Relaxed structures: In0.25Ga0.75As0.3125Sb0.6875/In0.5Al0.125Ga0.375As0.125Sb0.875 on InAs(001)

Each layer is strained to the substrate's lattice, and an alloy is one quasirandom cell.

Bulk In0.5Al0.125Ga0.375As0.125Sb0.875, strained in its (001) plane (2 Al, 2 As, 6 Ga, 8 In and 14 Sb atoms), relaxed in r2SCAN+rVV10:
32
Lattice="8.6069 0 0 0 8.6069 0 0 0 12.8905" pbc="T T T"
In 8.578 4.352 0.736
In 8.572 8.579 0.748
In 4.321 4.324 0.762
Ga 4.346 8.586 0.752
Sb 2.247 0.019 2.315
Sb 2.128 4.27 2.449
Sb 6.366 8.529 2.428
Sb 6.469 4.362 2.559
In 2.199 6.492 4.072
Al 6.427 6.501 4.097
In 2.097 2.096 4.166
In 6.513 2.083 4.199
Sb 8.54 6.575 5.669
As 0.021 2.007 5.789
Sb 4.39 6.481 5.781
Sb 4.285 2.142 5.886
In 8.582 4.235 7.209
Ga 0.052 0.043 7.306
Ga 4.336 4.344 7.309
Al 4.211 8.581 7.401
As 2.12 8.527 8.741
Sb 6.465 0.016 8.845
Sb 2.23 4.397 8.836
Sb 6.382 4.294 8.936
In 2.186 2.036 10.336
Ga 2.168 6.589 10.305
Ga 6.424 2.122 10.425
Ga 6.439 6.491 10.403
Sb 0.022 6.479 11.839
Sb 8.531 2.153 11.948
Sb 4.285 6.563 11.947
Sb 4.384 2.05 12.053

A superlattice of the two layers (3 Al, 9 As, 24 Ga, 21 In and 39 Sb atoms), relaxed in r2SCAN:
96
Lattice="8.6069 0 0 0 8.6069 0 0 0 37.5159" pbc="T T T"
Ga 0.018 4.216 0.624
In 8.541 0.091 0.712
Ga 4.303 4.31 0.788
Ga 4.378 8.605 0.849
As 6.399 0.024 2.218
Sb 6.51 4.275 2.187
Sb 2.207 0.021 2.34
Sb 2.119 4.277 2.259
In 6.447 2.051 3.847
Ga 2.119 6.435 3.769
In 6.496 6.551 3.783
Ga 2.168 2.166 3.86
Sb 4.196 6.477 5.336
Sb 0.121 6.485 5.437
Sb 0.1 2.11 5.468
Sb 4.213 2.127 5.482
Ga 0.051 4.309 6.912
Ga 4.267 4.36 6.85
Ga 4.165 8.544 6.966
Ga 0.17 8.587 7.024
Sb 6.431 4.397 8.314
Sb 6.452 8.493 8.335
Sb 2.196 4.306 8.442
As 2.19 8.573 8.474
Ga 2.264 2.043 9.839
In 6.339 2.15 9.907
Ga 2.176 6.53 9.9
Ga 6.436 6.435 9.955
As 0.026 6.402 11.217
Sb 0.118 2.205 11.323
As 4.277 6.474 11.282
As 4.177 2.105 11.379
Ga 4.22 4.319 12.596
Ga 0.097 4.437 12.697
Ga 4.295 8.564 12.702
In 8.57 8.479 12.821
Sb 6.427 4.323 14.01
As 6.3 8.565 14.108
Sb 2.202 4.349 14.303
Sb 2.263 8.559 14.389
In 6.405 2.069 15.63
In 6.333 6.512 15.712
Ga 2.19 2.167 15.817
Ga 2.242 6.433 15.917
Sb 0.025 2.135 17.277
Sb 0.022 6.462 17.274
Sb 4.273 2.102 17.416
Sb 4.263 6.494 17.559
Ga 4.286 0.047 19.035
In 8.536 4.307 18.991
In 0.005 8.595 19.017
In 4.341 4.24 19.178
Sb 2.235 0.032 20.634
Sb 6.362 8.569 20.644
Sb 2.073 4.242 20.729
Sb 6.509 4.33 20.888
In 2.19 6.467 22.325
Al 6.426 6.534 22.313
In 6.527 2.048 22.488
In 2.073 2.104 22.464
Sb 8.526 6.59 23.895
Sb 4.396 6.487 23.998
As 0.014 2.011 24.073
Sb 4.286 2.149 24.131
In 8.572 4.261 25.441
Ga 0.055 0.035 25.537
Ga 4.347 4.357 25.527
Al 4.208 8.582 25.612
As 2.122 8.531 26.937
Sb 6.463 0.015 27.04
Sb 2.236 4.408 27.038
Sb 6.377 4.306 27.154
In 2.176 2.037 28.519
Ga 2.172 6.605 28.485
Ga 6.425 2.119 28.604
Ga 6.437 6.506 28.596
Sb 0.03 6.496 30.001
Sb 8.525 2.159 30.122
Sb 4.279 6.61 30.109
Sb 4.382 2.028 30.211
In 4.292 4.339 31.715
In 8.605 4.372 31.769
Ga 4.355 8.599 31.841
In 8.557 8.583 31.799
Sb 2.228 0.032 33.357
Sb 2.165 4.283 33.454
Sb 6.428 4.416 33.477
Sb 6.381 8.527 33.51
In 6.498 2.189 35.125
Al 6.414 6.446 35.123
In 2.21 6.493 35.082
In 2.108 2.123 35.173
As 8.595 2.225 36.701
Sb 8.546 6.397 36.654
Sb 4.317 2.139 36.848
Sb 4.381 6.472 36.807
